Relaxed structures from a DFT study of Mo(CO)6 adsorbed on bare β-Ga2O3(010)

They can include metastable forms and reference structures, such as a clean host or a free molecule. Learned potentials proposed many of the starting structures, and made any amorphous part.

A slab (C6Ga48MoO78), relaxed in r2SCAN+rVV10 with the first 40 atoms held:
133
Lattice="11.595 0 0 -2.9132 11.8541 0 0 0 29" pbc="T T F"
O 1.456 0.069 5.014
O 7.253 0.069 5.014
O 1.499 3.641 5.036
O 7.296 3.641 5.036
O 4.134 3.983 5
O 9.931 3.983 5
O -1.263 7.878 5.001
O 4.535 7.878 5.001
O 1.372 8.219 5.035
O 7.17 8.219 5.035
O 1.415 11.791 5.014
O 7.213 11.791 5.014
Ga 1.415 1.8 5.404
Ga 7.213 1.8 5.404
Ga -0.049 4.481 5.366
Ga 5.748 4.481 5.366
Ga 2.92 7.38 5.366
Ga 8.718 7.38 5.366
Ga 1.456 10.06 5.404
Ga 7.253 10.06 5.404
Ga 4.34 0.983 6.488
Ga 10.137 0.983 6.488
Ga 3.006 4.064 6.47
Ga 8.803 4.064 6.47
Ga -0.135 7.796 6.471
Ga 5.663 7.796 6.471
Ga -1.469 10.877 6.488
Ga 4.329 10.877 6.488
O 0.099 5.854 6.574
O 5.896 5.854 6.574
O 2.772 6.006 6.574
O 8.57 6.006 6.574
O 0.068 2.008 6.723
O 5.866 2.008 6.723
O 2.818 2.07 6.684
O 8.616 2.07 6.684
O 0.053 9.79 6.684
O 5.85 9.79 6.684
O 2.803 9.852 6.723
O 8.6 9.852 6.723
O 10.002 4.064 8.041
O 4.486 7.789 8.049
O 4.299 0.039 8.13
O 10.08 0.01 8.09
O 1.57 3.868 8.119
O 7.367 3.866 8.137
O 4.194 4.058 8.05
O -1.319 7.789 8.053
O 1.303 7.985 8.114
O 7.114 7.982 8.119
O -1.422 11.843 8.104
O 4.375 11.851 8.097
Ga 1.339 1.893 8.242
Ga 7.107 1.895 8.23
Ga 0.028 4.918 8.187
Ga 5.808 4.911 8.187
Ga 8.661 6.938 8.195
Ga 2.862 6.953 8.189
Ga 1.526 9.975 8.241
Ga 7.344 9.954 8.246
Ga 3.01 4.025 9.54
Ga 8.837 4.036 9.518
Ga -0.131 7.837 9.54
Ga 5.673 7.834 9.539
Ga 10.134 0.991 9.613
Ga -1.445 10.848 9.64
Ga 4.343 10.815 9.607
Ga 4.321 1.02 9.689
O 0.143 1.863 9.734
O 2.767 2.054 9.681
O 8.578 2.066 9.676
O 0.026 5.924 9.695
O 2.822 5.927 9.687
O 5.86 5.927 9.685
O 8.621 5.92 9.708
O 0.102 9.806 9.664
O 5.904 9.803 9.654
O 2.722 9.982 9.716
O 8.517 10.023 9.744
O 5.943 1.877 9.758
O -1.39 7.914 11.047
O 4.411 7.889 11.026
O 1.5 3.878 11.098
O 10.044 3.936 11.062
O 4.268 3.964 11.054
O 1.354 7.973 11.092
O 7.146 7.99 11.092
O 10.021 0.084 11.245
Ga 7.224 1.861 11.209
O 7.236 3.828 11.194
O 4.432 11.813 11.175
O 4.269 0.042 11.297
Ga 1.314 1.893 11.316
Ga -0.014 4.963 11.303
Ga 5.769 5.004 11.302
Ga 2.881 6.901 11.295
Ga 8.67 6.928 11.306
Ga 1.611 9.934 11.324
Ga 7.354 9.975 11.34
O -1.342 11.798 11.259
Ga 10.163 1.456 12.447
Ga 2.928 4.141 12.357
Ga 8.703 4.159 12.37
Ga -0.059 7.729 12.374
Ga 5.718 7.767 12.373
Ga -1.492 10.47 12.537
Ga 4.361 10.608 12.589
O 2.816 2.31 12.684
O 8.605 2.311 12.747
O 5.851 9.59 12.723
O 2.779 9.846 12.731
Ga 4.104 1.058 12.802
O 0.173 1.994 12.792
O 2.859 5.863 12.776
O 8.655 5.878 12.781
O -0.023 6 12.782
O 5.789 6.035 12.787
O 0.06 9.551 12.757
O 8.503 9.845 12.772
O 5.979 1.673 12.892
C 6.188 0.843 13.922
O 7.238 0.163 13.976
O -1.178 11.606 14.361
C 2.806 0.104 14.677
O 3.925 3.723 15.303
C 4.158 2.607 15.374
Mo 4.553 0.606 15.456
C 2.065 10.411 15.476
O 2.251 9.299 15.598
C 6.216 0.965 16.705
C 3.487 0.481 17.196
O 7.096 1.147 17.395
O 2.879 0.439 18.159

A slab (C6Ga48MoO78), relaxed in r2SCAN+rVV10 with the first 40 atoms held:
133
Lattice="11.595 0 0 -2.9132 11.8541 0 0 0 29" pbc="T T F"
O 1.456 0.069 5.014
O 7.253 0.069 5.014
O 1.499 3.641 5.036
O 7.296 3.641 5.036
O 4.134 3.983 5
O 9.931 3.983 5
O -1.263 7.878 5.001
O 4.535 7.878 5.001
O 1.372 8.219 5.035
O 7.17 8.219 5.035
O 1.415 11.791 5.014
O 7.213 11.791 5.014
Ga 1.415 1.8 5.404
Ga 7.213 1.8 5.404
Ga -0.049 4.481 5.366
Ga 5.748 4.481 5.366
Ga 2.92 7.38 5.366
Ga 8.718 7.38 5.366
Ga 1.456 10.06 5.404
Ga 7.253 10.06 5.404
Ga 4.34 0.983 6.488
Ga 10.137 0.983 6.488
Ga 3.006 4.064 6.47
Ga 8.803 4.064 6.47
Ga -0.135 7.796 6.471
Ga 5.663 7.796 6.471
Ga -1.469 10.877 6.488
Ga 4.329 10.877 6.488
O 0.099 5.854 6.574
O 5.896 5.854 6.574
O 2.772 6.006 6.574
O 8.57 6.006 6.574
O 0.068 2.008 6.723
O 5.866 2.008 6.723
O 2.818 2.07 6.684
O 8.616 2.07 6.684
O 0.053 9.79 6.684
O 5.85 9.79 6.684
O 2.803 9.852 6.723
O 8.6 9.852 6.723
O 4.185 4.112 8.042
O 9.99 4.113 8.043
O -1.337 7.788 8.039
O 10.096 0.003 8.106
O 1.551 3.891 8.14
O 7.374 3.906 8.091
O 4.452 7.781 8.085
O 7.073 7.975 8.132
O -1.416 11.842 8.095
O 4.38 11.81 8.117
O 1.402 11.851 8.105
Ga 7.144 1.884 8.211
Ga 0.015 4.94 8.2
Ga 5.816 4.923 8.184
Ga 2.84 6.906 8.219
Ga 8.631 6.952 8.185
O 1.303 7.979 8.154
Ga 1.584 9.951 8.247
Ga 7.338 9.954 8.215
Ga 1.323 1.901 8.278
Ga 3.014 3.979 9.531
Ga 8.807 4.068 9.519
Ga -0.203 7.836 9.527
Ga 10.097 1.02 9.649
Ga 4.324 1.062 9.608
O 2.786 2.068 9.569
O 8.576 2.092 9.585
Ga 5.608 7.82 9.58
Ga -1.41 10.857 9.612
O 5.915 1.966 9.664
O 5.828 5.929 9.714
O 0.095 5.966 9.71
O 8.611 5.993 9.723
O 5.934 9.734 9.709
O 0.13 9.767 9.695
O 8.619 9.871 9.65
Ga 4.383 10.803 9.665
O 0.134 1.838 9.769
O 2.837 5.908 9.755
O 2.77 9.928 9.761
O 4.233 3.844 11.035
O 7.322 3.874 11.038
O 10.064 4.004 10.986
O 7.359 0.051 11.094
O -1.344 7.922 11.116
O 7.123 11.8 11.135
O 4.21 0.04 11.159
Ga 7.159 1.956 11.15
O 1.43 3.74 11.235
Ga 5.757 4.836 11.237
O 4.49 7.856 11.229
Ga 7.497 9.966 11.172
O -1.379 11.767 11.237
Ga 0.005 4.952 11.302
Ga 1.539 10.017 11.252
Ga 2.926 6.835 11.385
Ga 8.724 6.886 11.37
O 7.157 8.017 11.365
O 1.534 8.078 11.354
Ga 1.041 1.808 11.503
Ga 2.929 3.986 12.401
Ga 8.776 4.062 12.355
Ga 5.78 7.398 12.487
Ga 0.02 7.737 12.456
Ga -1.521 10.441 12.498
O 8.605 2.255 12.562
Ga 4.274 1.073 12.709
Ga 9.888 0.869 12.811
O 6.054 1.527 12.772
O 2.836 2.18 12.809
O 2.923 5.728 12.808
O 5.828 5.676 12.818
O 8.681 5.79 12.796
O 0.02 5.991 12.761
O 0.058 9.612 12.755
O 8.437 9.913 12.777
O -0.077 1.613 12.923
O 2.793 10.469 12.946
Ga 4.232 11.799 12.927
O 5.819 11.585 13.695
O 5.452 8.426 14.111
C 2.259 10.755 14.179
O 1.373 11.666 14.187
C 4.549 8.877 14.745
O 0.919 7.631 14.809
C 1.767 8.283 15.232
Mo 3.135 9.638 15.853
C 4.372 11.228 16.381
O 7.93 0.251 16.711
C 1.653 10.511 17.07
C 3.805 8.501 17.422
O 0.859 10.984 17.73
O 4.164 7.841 18.283
